Relaxed structures from a DFT study of the gas-phase silylation Ni(acac)2 + SiH4 → Ni(SiH3)(acac) + Hacac; Hacac: acetylacetone (enol), acac: acetylacetonate

They can include metastable forms and fragments. Learned potentials proposed many of the starting structures.

The products' complex (10 C, 18 H, 1 Ni, 4 O and 1 Si atoms, triplet), relaxed in ωB97X-D3(BJ):
34
pbc="F F F"
Ni -0.757 0.3 0.696
C -4.334 -1.767 1.567
H -4.93 -1.472 0.69
H -4.546 -2.814 1.821
H -4.64 -1.118 2.402
C -2.873 -1.521 1.272
O -2.578 -0.331 0.94
C -1.96 -2.591 1.373
H -2.356 -3.559 1.681
C -0.593 -2.526 1.048
C 0.243 -3.783 1.127
H -0.34 -4.662 1.431
H 1.06 -3.621 1.847
H 0.703 -3.97 0.145
O 0.034 -1.485 0.668
C 2.49 0.443 0.002
H 3.543 0.414 -0.307
H 2.401 0.963 0.969
H 2.094 -0.572 0.152
C 1.632 1.163 -0.991
O 0.376 1.161 -0.843
C 2.225 1.863 -2.092
H 3.308 1.854 -2.207
C 1.46 2.554 -3.004
C 2.029 3.306 -4.164
H 1.735 4.364 -4.09
H 1.602 2.91 -5.099
H 3.123 3.229 -4.198
O 0.142 2.611 -2.928
Si -0.158 1.435 2.658
H -0.205 0.527 3.849
H -1.041 2.593 3.02
H -0.118 2.084 -2.123
H 1.23 2.016 2.688
